Relaxed point defects in KCuP2S6 (I4/mcm)

Each is one defect in a periodic cell, named by the atoms that it adds and removes. Nearby atoms may have rearranged, and its site needn't be the most stable one. Unless it was free, the lattice is the bulk crystal's, which may come from another functional.

S in place of one Cu atom (Cu5K6P12S37, charge +1), loosely relaxed in r2SCAN:
60
Lattice="3.7857 -3.7857 -8.5708 -3.7857 3.7857 -8.5708 15.1428 7.5714 0" pbc="T T T"
P 7.534 3.799 -15.716
S 8.709 4.96 -14.58
S 12.521 6.451 -14.554
S 2.683 1.092 -14.497
S 6.366 2.662 -14.545
Cu 7.567 3.81 -12.879
K 11.342 3.812 -12.886
Cu 11.341 7.577 -12.875
Cu 3.895 -0.073 -12.826
K 3.754 3.79 -12.822
K 15.123 7.585 -12.827
S 5.014 1.154 -11.179
S 8.735 2.658 -11.206
S 13.948 4.94 -11.184
S 6.425 4.982 -11.195
S 10.169 6.426 -11.191
S 12.494 8.753 -11.185
S 2.705 -1.197 -11.149
S 1.276 2.445 -11.054
P 7.585 3.82 -10.053
P 3.851 0 -10.029
P 15.116 3.779 -10.05
P 11.324 7.592 -10.043
P 0.207 3.491 -9.828
S 4.974 -1.075 -8.581
S 2.767 1.098 -8.584
S 10.218 1.096 -8.596
S 6.474 2.724 -8.609
S 14.046 2.674 -8.592
S 8.685 4.887 -8.588
S 16.211 4.884 -8.596
S 4.83 6.465 -8.585
S 12.42 6.504 -8.586
S 10.22 8.687 -8.597
S 1.208 4.736 -8.48
S -0.994 2.51 -8.434
P 3.884 0.023 -7.162
P 7.571 3.798 -7.146
P 15.126 3.788 -7.141
P 11.311 7.595 -7.149
P 0.068 3.695 -7.014
S 2.695 -1.174 -6.096
S 5.08 1.218 -6.123
S 8.692 2.61 -5.989
S 13.948 4.93 -5.999
S 6.436 4.972 -5.992
S 10.162 6.427 -5.992
S 12.452 8.764 -5.98
S 1.25 2.546 -5.886
K 3.851 3.873 -4.377
K 15.066 7.516 -4.403
Cu 7.574 3.782 -4.304
K 11.33 3.789 -4.326
Cu 11.316 7.58 -4.303
S 3.144 0.701 -4.128
S 6.378 2.625 -2.63
S 8.702 4.943 -2.608
S 12.49 6.419 -2.637
S 2.592 0.999 -2.261
P 7.533 3.783 -1.466

S in place of one P atom (Cu6K6P11S37, charge +1), loosely relaxed in r2SCAN:
60
Lattice="3.7857 -3.7857 -8.5708 -3.7857 3.7857 -8.5708 15.1428 7.5714 0" pbc="T T T"
P 7.569 3.749 -15.723
S 8.731 4.924 -14.59
S 12.545 6.413 -14.576
S 2.642 1.162 -14.496
S 6.433 2.599 -14.536
Cu 7.602 3.782 -12.874
K 11.362 3.779 -12.916
Cu 11.444 7.622 -12.899
Cu 3.788 -0.015 -12.831
K 3.928 3.753 -12.76
K 15.189 7.479 -12.764
S 2.661 -1.222 -11.193
S 4.958 1.139 -11.18
S 8.77 2.641 -11.19
S 1.14 2.748 -11.173
S 13.948 4.878 -11.203
S 6.486 4.986 -11.193
S 10.239 6.446 -11.212
S 12.581 8.745 -11.195
P 3.587 0.169 -10.051
P 15.128 3.746 -10.051
P 11.402 7.587 -10.054
P 7.616 3.804 -10.043
P -0.005 3.809 -9.883
S 2.331 1.37 -9.047
S 10.237 1.036 -8.599
S 14.051 2.641 -8.594
S 6.503 2.707 -8.606
S 8.71 4.889 -8.585
S 16.215 4.861 -8.613
S 4.86 6.429 -8.602
S 12.493 6.488 -8.605
S 10.319 8.698 -8.608
S 4.668 -0.9 -8.508
S -1.064 2.66 -8.489
S 1.112 4.889 -8.483
P 15.142 3.756 -7.152
P 11.389 7.578 -7.164
P 7.602 3.788 -7.148
S 3.707 0.091 -6.95
P 0.026 3.769 -7.02
S 8.746 2.613 -6.003
S 6.431 4.929 -5.994
S 13.983 4.912 -6.002
S 10.213 6.424 -6.024
S 12.542 8.716 -5.979
S 1.19 2.593 -5.91
S 2.694 -1.234 -5.787
S 5.082 1.003 -5.758
Cu 7.526 3.698 -4.321
K 3.805 3.801 -4.26
K 11.366 3.787 -4.349
Cu 11.361 7.546 -4.314
K 15.108 7.534 -4.279
Cu 3.677 0.105 -4.166
S 6.389 2.567 -2.623
S 8.7 4.896 -2.638
S 12.503 6.378 -2.631
S 2.59 1.138 -2.48
P 7.553 3.74 -1.478

K in place of one S atom (Cu6K7P12S35, charge +1), relaxed in r2SCAN:
60
Lattice="3.7857 -3.7857 -8.5708 -3.7857 3.7857 -8.5708 15.1428 7.5714 0" pbc="T T T"
P 7.682 3.819 -15.643
S 2.61 1.124 -14.538
S 6.59 2.543 -14.529
S 12.549 6.394 -14.548
S 8.737 4.971 -14.391
K 3.804 3.783 -13.165
K 11.401 3.803 -12.889
Cu 11.443 7.617 -12.877
Cu 3.814 0.013 -12.849
K 15.147 7.528 -12.81
Cu 7.628 3.725 -12.669
S 2.596 -1.29 -11.271
S 1.253 2.71 -11.187
S 14.003 4.917 -11.165
S 10.266 6.442 -11.19
S 12.579 8.772 -11.184
S 4.816 1.157 -11.028
S 8.817 2.59 -10.946
S 6.425 4.762 -10.884
P 3.658 -0.149 -10.034
P 0.019 3.796 -10.045
P 15.172 3.76 -10.03
P 11.423 7.608 -10.033
P 7.842 3.877 -9.744
S 4.742 -1.258 -8.583
S 2.422 0.808 -8.581
S 10.351 1.078 -8.561
S -1.024 2.662 -8.579
S 14.083 2.661 -8.578
K 4.144 3.546 -8.554
S 16.269 4.851 -8.576
S 1.053 4.96 -8.582
S 9.038 5.145 -8.565
S 12.524 6.524 -8.578
S 5.11 6.661 -8.562
S 10.33 8.699 -8.578
P 7.843 3.88 -7.384
P 3.658 -0.153 -7.131
P 0.021 3.799 -7.116
P 15.171 3.759 -7.124
P 11.422 7.608 -7.123
S 8.816 2.596 -6.174
S 6.426 4.766 -6.243
S 4.817 1.151 -6.133
S 1.259 2.716 -5.977
S 14.001 4.914 -5.989
S 10.267 6.444 -5.963
S 12.578 8.773 -5.972
S 2.596 -1.293 -5.892
Cu 7.621 3.717 -4.453
K 15.15 7.527 -4.357
Cu 3.805 0.013 -4.313
Cu 11.444 7.62 -4.277
K 11.397 3.813 -4.249
K 3.809 3.785 -3.966
S 8.74 4.974 -2.73
S 2.606 1.12 -2.623
S 6.593 2.546 -2.597
S 12.552 6.399 -2.607
P 7.685 3.821 -1.479

K in place of one S atom (Cu6K7P12S35, charge -1), loosely relaxed in r2SCAN:
60
Lattice="3.7857 -3.7857 -8.5708 -3.7857 3.7857 -8.5708 15.1428 7.5714 0" pbc="T T T"
P 7.643 3.97 -15.853
S 6.496 2.661 -14.877
S 12.449 6.399 -14.752
S 2.525 1.206 -14.682
S 8.735 5.128 -14.67
K 3.815 4.071 -13.516
K 11.297 3.696 -13.286
Cu 7.453 3.657 -13.055
K 15.073 7.482 -13.061
Cu 3.623 0.001 -12.958
Cu 11.339 7.577 -13.04
S 8.874 2.822 -11.492
S 6.29 4.948 -11.522
S 12.593 8.86 -11.456
S 13.909 4.922 -11.403
S 2.412 -1.246 -11.332
S 1.199 2.737 -11.319
S 10.333 6.448 -11.267
S 4.594 1.173 -11.181
P 7.256 3.494 -10.364
P 15.076 3.809 -10.22
P -0.028 3.858 -10.194
P 11.486 7.692 -10.226
P 3.486 -0.091 -10.077
K 7.498 0.275 -10.128
K 4.162 3.729 -9.019
S 10.369 1.325 -8.753
S 13.973 2.716 -8.771
S 16.144 4.909 -8.751
S 12.662 6.686 -8.775
S 10.415 8.825 -8.782
S 4.582 -1.207 -8.684
S -1.116 2.746 -8.742
S 8.111 4.606 -8.728
S 1.028 4.977 -8.697
S 5.11 6.793 -8.726
S 2.342 0.903 -8.621
S 6.353 1.848 -7.582
P 15.063 3.789 -7.298
P 11.477 7.694 -7.33
P -0.066 3.846 -7.232
P 3.624 -0.022 -7.078
P 7.375 3.494 -7.08
S 10.321 6.463 -6.279
S 1.139 2.783 -6.064
S 13.906 4.924 -6.129
S 12.59 8.861 -6.134
S 2.406 -1.328 -6.042
S 8.995 2.946 -5.975
S 6.218 4.774 -6.001
Cu 11.326 7.578 -4.506
K 15.033 7.622 -4.498
Cu 7.58 3.856 -4.376
K 11.406 3.77 -4.203
Cu 3.164 -0.624 -4.1
S 2.615 1.226 -2.793
S 8.776 5.136 -2.797
S 12.487 6.46 -2.787
S 6.521 2.685 -2.616
P 7.679 3.973 -1.609

Cu in place of one S atom (Cu7K6P12S35, charge +1), loosely relaxed in r2SCAN:
60
Lattice="3.7857 -3.7857 -8.5708 -3.7857 3.7857 -8.5708 15.1428 7.5714 0" pbc="T T T"
P 7.572 3.791 -15.691
S 2.736 1.304 -14.573
S 6.404 2.623 -14.558
S 8.708 4.926 -14.486
S 12.49 6.392 -14.55
Cu 3.473 -0.306 -13.165
K 3.813 3.819 -12.854
K 11.345 3.782 -12.854
K 15.101 7.531 -12.872
Cu 11.395 7.604 -12.854
Cu 7.566 3.783 -12.807
S 2.751 -1.029 -11.28
S 13.966 4.924 -11.181
S 12.576 8.788 -11.193
S 8.644 2.537 -11.149
S 1.313 2.736 -11.113
S 6.323 4.861 -11.147
S 10.236 6.457 -11.15
S 5.166 1.375 -10.528
P 7.42 3.635 -9.977
P 15.108 3.755 -10.033
P 0.169 3.953 -9.994
P 11.41 7.626 -10.028
P 3.8 0.013 -9.928
S 4.67 -1.329 -8.561
S 2.46 0.886 -8.56
S 10.296 1.128 -8.576
Cu 6.096 2.324 -8.568
S 14.011 2.661 -8.579
S -0.934 2.856 -8.564
S 8.535 4.748 -8.579
S 16.198 4.845 -8.576
S 1.273 5.06 -8.562
S 4.91 6.514 -8.576
S 12.523 6.548 -8.579
S 10.335 8.744 -8.58
P 3.804 0.017 -7.194
P 7.428 3.642 -7.172
P 15.108 3.753 -7.122
P 0.164 3.955 -7.133
P 11.405 7.622 -7.131
S 5.17 1.381 -6.601
S 8.652 2.542 -6.004
S 1.297 2.738 -6.002
S 6.33 4.867 -6.004
S 13.966 4.922 -5.972
S 10.23 6.451 -6.011
S 12.566 8.78 -5.961
S 2.76 -1.021 -5.835
K 3.82 3.813 -4.295
Cu 7.571 3.783 -4.344
K 11.346 3.781 -4.297
K 15.097 7.536 -4.282
Cu 11.378 7.595 -4.3
Cu 3.479 -0.323 -3.937
S 8.71 4.927 -2.667
S 2.743 1.306 -2.552
S 6.405 2.622 -2.592
S 12.49 6.395 -2.607
P 7.574 3.792 -1.461

Cu in place of one S atom (Cu7K6P12S35, charge -1), relaxed in r2SCAN:
60
Lattice="3.7857 -3.7857 -8.5708 -3.7857 3.7857 -8.5708 15.1428 7.5714 0" pbc="T T T"
P 7.563 3.781 -15.829
S 8.76 4.97 -14.746
S 6.427 2.652 -14.622
S 12.484 6.409 -14.508
S 2.747 1.289 -14.429
K 11.33 3.615 -13.263
Cu 3.429 -0.346 -12.979
Cu 7.613 3.82 -12.981
Cu 11.349 7.588 -12.81
K 15.126 7.576 -12.757
K 3.965 3.825 -12.664
S 8.996 2.856 -11.405
S 6.632 5.218 -11.419
S 13.963 4.932 -11.167
S 12.626 8.847 -11.191
S 2.644 -1.125 -11.1
S 1.191 2.66 -11.062
S 10.282 6.512 -11.046
S 5.046 1.269 -10.595
P 7.52 3.75 -10.28
P 15.13 3.776 -10.029
P 11.478 7.702 -10.01
P 0.062 3.863 -9.935
P 3.738 -0.035 -9.777
Cu 6.171 2.409 -9.115
S 10.236 1.087 -8.697
S 4.863 6.449 -8.698
S 14.03 2.676 -8.581
S 8.412 4.654 -8.564
S 16.219 4.859 -8.544
S 1.192 4.99 -8.525
S 12.651 6.679 -8.546
S 10.463 8.878 -8.544
S 4.685 -1.279 -8.368
S 2.495 0.92 -8.372
S -1.001 2.797 -8.427
P 7.18 3.41 -7.328
P 15.113 3.763 -7.106
P 11.522 7.743 -7.11
P 0.124 3.922 -7.03
P 3.66 -0.107 -6.908
S 8.486 2.408 -6.071
S 6.185 4.715 -6.062
S 10.33 6.554 -6.039
S 4.862 1.091 -5.88
S 1.275 2.758 -5.858
S 13.972 4.928 -5.946
S 12.655 8.872 -5.882
S 2.505 -1.258 -5.747
K 11.18 3.756 -4.716
Cu 7.458 3.686 -4.423
Cu 11.4 7.626 -4.273
K 15.135 7.569 -4.17
Cu 3.757 0.002 -4.147
K 3.813 3.975 -4.095
S 8.674 4.887 -2.765
S 6.327 2.553 -2.639
S 12.494 6.393 -2.601
S 2.64 1.212 -2.482
P 7.535 3.754 -1.58

Cu in place of one S atom (Cu7K6P12S35, charge -3), relaxed in r2SCAN:
60
Lattice="3.7857 -3.7857 -8.5708 -3.7857 3.7857 -8.5708 15.1428 7.5714 0" pbc="T T T"
P 7.737 3.932 -15.725
S 6.552 2.744 -14.653
S 2.814 1.334 -14.588
S 8.902 5.099 -14.586
S 12.528 6.437 -14.464
K 0.184 0.145 -12.973
Cu 3.906 0.144 -12.929
K 11.414 3.848 -12.881
Cu 7.662 3.857 -12.918
K 4.151 3.876 -12.757
Cu 11.376 7.579 -12.75
S 1.394 2.931 -11.809
S 8.979 2.824 -11.336
S 6.645 5.189 -11.337
S 2.531 -1.224 -11.249
S 13.96 4.933 -11.109
S 12.554 8.751 -11.089
S 4.858 1.079 -11.035
S 10.218 6.421 -11.033
P -0.106 3.66 -10.501
P 7.376 3.577 -10.226
P 3.642 -0.122 -9.993
P 15.128 3.767 -9.985
P 11.399 7.599 -9.933
S 0.917 4.671 -8.849
S 4.673 -1.29 -8.557
S 2.471 0.927 -8.568
S 10.437 1.273 -8.588
S 8.379 4.583 -8.551
S 5.08 6.636 -8.589
S 14.04 2.676 -8.505
S 16.227 4.871 -8.541
S 12.488 6.515 -8.454
S 10.314 8.686 -8.454
S -1.465 2.517 -8.101
S 6.139 2.311 -7.77
P -0.157 3.687 -7.273
P 15.147 3.784 -7.066
P 3.533 -0.209 -7.045
P 11.335 7.534 -6.983
P 7.436 3.628 -6.948
Cu 5.063 1.195 -6.331
S 2.285 -1.456 -6.058
S 1.229 2.775 -6.029
S 10.093 6.299 -6
S 14.012 4.944 -5.891
S 8.842 2.701 -5.811
S 6.497 5.025 -5.809
S 12.385 8.574 -5.649
Cu 3.734 0.019 -4.757
K 0.106 0.155 -4.326
K 11.436 3.833 -4.313
Cu 7.65 3.842 -4.182
K 3.873 4.098 -4.196
Cu 11.106 7.306 -4.172
S 2.84 1.38 -3.163
S 8.892 5.092 -2.586
S 6.525 2.714 -2.503
S 12.51 6.376 -2.53
P 7.718 3.916 -1.461

Cu in place of one P atom (Cu7K6P11S36, charge -4), loosely relaxed in r2SCAN:
60
Lattice="3.7857 -3.7857 -8.5708 -3.7857 3.7857 -8.5708 15.1428 7.5714 0" pbc="T T T"
P 7.531 3.743 -15.685
S 2.63 1.159 -14.734
S 6.354 2.567 -14.586
S 8.713 4.924 -14.592
S 12.509 6.389 -14.386
Cu 3.786 0.001 -12.99
K 3.829 3.765 -12.856
Cu 7.558 3.766 -12.881
K 15.163 7.534 -12.868
K 11.358 3.784 -12.759
Cu 11.238 7.438 -12.759
S 1.147 2.639 -11.434
S 2.64 -1.146 -11.331
S 4.932 1.145 -11.329
S 8.733 2.609 -11.272
S 6.402 4.947 -11.273
S 13.981 4.959 -11.27
S 12.514 8.719 -11.19
S 10.158 6.367 -11.024
P 0.003 3.783 -10.241
P 7.197 3.409 -10.111
P 15.52 4.161 -10.111
P 3.786 -0.001 -9.996
P 11.38 7.588 -10.007
S 4.919 -1.134 -8.771
S 2.652 1.13 -8.77
S -1.087 2.696 -8.776
S 1.092 4.873 -8.777
S 10.207 1.054 -8.566
S 4.841 6.42 -8.566
S 12.508 6.513 -8.562
S 10.307 8.717 -8.564
S 14.425 3.064 -8.548
S 8.292 4.504 -8.549
S 6.007 2.219 -7.809
S 16.709 5.35 -7.806
P 0.003 3.785 -7.282
P 11.401 7.609 -7.109
Cu 3.783 -0.003 -6.954
P 7.352 3.567 -6.958
P 15.365 4.002 -6.956
S 1.16 2.626 -6.162
S 10.218 6.43 -6.017
S 12.578 8.786 -6.011
S 2.373 -1.407 -5.913
S 5.197 1.406 -5.916
S 8.748 2.639 -5.812
S 13.969 4.93 -5.81
S 6.421 4.965 -5.817
Cu 3.791 -0.004 -4.556
K 3.766 3.82 -4.298
Cu 11.373 7.589 -4.307
K 15.104 7.59 -4.279
K 11.359 3.784 -4.192
Cu 7.693 3.917 -4.189
S 2.646 1.141 -2.863
S 12.529 6.407 -2.7
S 6.419 2.633 -2.621
S 8.774 4.987 -2.454
P 7.552 3.764 -1.437

Cu in place of one P atom (Cu7K6P11S36, charge -3, atomic moments summing to 0.8 μB), loosely relaxed in r2SCAN:
60
Lattice="3.7857 -3.7857 -8.5708 -3.7857 3.7857 -8.5708 15.1428 7.5714 0" pbc="T T T"
P 7.513 3.726 -15.671
S 2.627 1.16 -14.724
S 6.331 2.547 -14.573
S 8.688 4.9 -14.565
S 12.528 6.408 -14.389
Cu 3.785 0 -13.016
Cu 7.531 3.732 -12.861
K 3.815 3.796 -12.856
K 15.136 7.539 -12.865
Cu 11.277 7.487 -12.754
K 11.36 3.783 -12.745
S 2.631 -1.152 -11.352
S 4.941 1.151 -11.353
S 1.146 2.637 -11.431
S 8.699 2.577 -11.234
S 6.372 4.906 -11.237
S 14.016 4.991 -11.232
S 12.542 8.747 -11.172
S 10.188 6.397 -11.033
P 0.003 3.782 -10.236
P 3.787 -0.001 -10.099
P 7.226 3.434 -10.052
P 15.491 4.133 -10.052
P 11.401 7.608 -9.995
S 4.878 -1.097 -8.787
S 2.696 1.097 -8.788
S -1.087 2.697 -8.769
S 1.089 4.872 -8.771
S 10.19 1.033 -8.554
S 4.819 6.403 -8.554
S 12.527 6.534 -8.553
S 10.327 8.737 -8.554
S 14.4 3.042 -8.529
S 8.318 4.527 -8.531
S 6.03 2.239 -7.897
S 16.691 5.329 -7.892
P 0.001 3.785 -7.279
Cu 3.786 0.003 -7.058
P 11.418 7.627 -7.1
P 7.359 3.568 -6.956
P 15.36 4 -6.953
S 1.16 2.624 -6.153
S 2.386 -1.388 -5.958
S 5.177 1.399 -5.958
S 10.241 6.454 -5.994
S 12.599 8.807 -6.002
S 8.735 2.613 -5.821
S 6.405 4.944 -5.819
S 13.984 4.954 -5.817
Cu 3.796 -0.007 -4.57
K 3.792 3.817 -4.292
Cu 11.398 7.623 -4.289
K 15.112 7.56 -4.279
K 11.358 3.783 -4.175
Cu 7.657 3.864 -4.186
S 2.648 1.137 -2.867
S 12.555 6.444 -2.667
S 6.39 2.605 -2.603
S 8.744 4.955 -2.464
P 7.531 3.744 -1.425

P in place of one Cu atom (Cu5K6P13S36, charge +2), loosely relaxed in r2SCAN:
60
Lattice="3.7857 -3.7857 -8.5708 -3.7857 3.7857 -8.5708 15.1428 7.5714 0" pbc="T T T"
P 7.555 3.759 -15.742
S 6.392 2.609 -14.557
S 8.706 4.915 -14.59
S 12.497 6.371 -14.647
S 2.735 1.202 -14.339
K 11.368 3.797 -12.953
Cu 11.438 7.643 -12.984
Cu 7.616 3.828 -12.868
K 3.946 3.886 -12.853
K 15.148 7.348 -12.787
Cu 3.9 -0.016 -12.691
S 0.917 2.839 -11.255
S 13.912 4.854 -11.268
S 10.293 6.517 -11.257
S 12.601 8.852 -11.33
S 8.777 2.672 -11.185
S 6.447 4.969 -11.183
S 2.746 -1.246 -11.057
S 4.95 1.21 -10.977
P 15.077 3.695 -10.13
P 11.445 7.692 -10.133
P 7.611 3.819 -10.037
P 3.831 -0.038 -9.909
P 0.041 3.997 -9.741
S 14.015 2.587 -8.675
S 16.171 4.8 -8.693
S 12.587 6.635 -8.694
S 10.378 8.822 -8.692
S 10.229 1.045 -8.615
S 6.528 2.725 -8.559
S 8.715 4.924 -8.617
S 4.849 6.428 -8.608
S 4.975 -1.058 -8.375
S 2.625 0.951 -8.422
S -1.074 2.828 -8.431
S 1.288 4.927 -8.376
P 11.437 7.681 -7.255
P 15.092 3.701 -7.23
P 7.638 3.838 -7.148
P 3.558 -0.306 -7.048
P 0.089 3.828 -6.914
S 2.47 -1.658 -6.133
S 13.921 4.863 -6.102
S 10.274 6.498 -6.142
S 8.779 2.658 -6.009
S 6.464 4.984 -6.009
S 12.574 8.827 -6.048
S 1.218 2.605 -5.819
S 4.457 0.841 -5.518
K 11.362 3.791 -4.367
K 14.934 7.448 -4.442
Cu 11.349 7.57 -4.395
Cu 7.556 3.76 -4.331
K 3.906 4.006 -4.303
P 3.198 -0.094 -3.994
S 12.465 6.354 -2.721
S 6.381 2.571 -2.637
S 8.701 4.902 -2.644
S 2.784 1.496 -2.364
P 7.553 3.747 -1.493
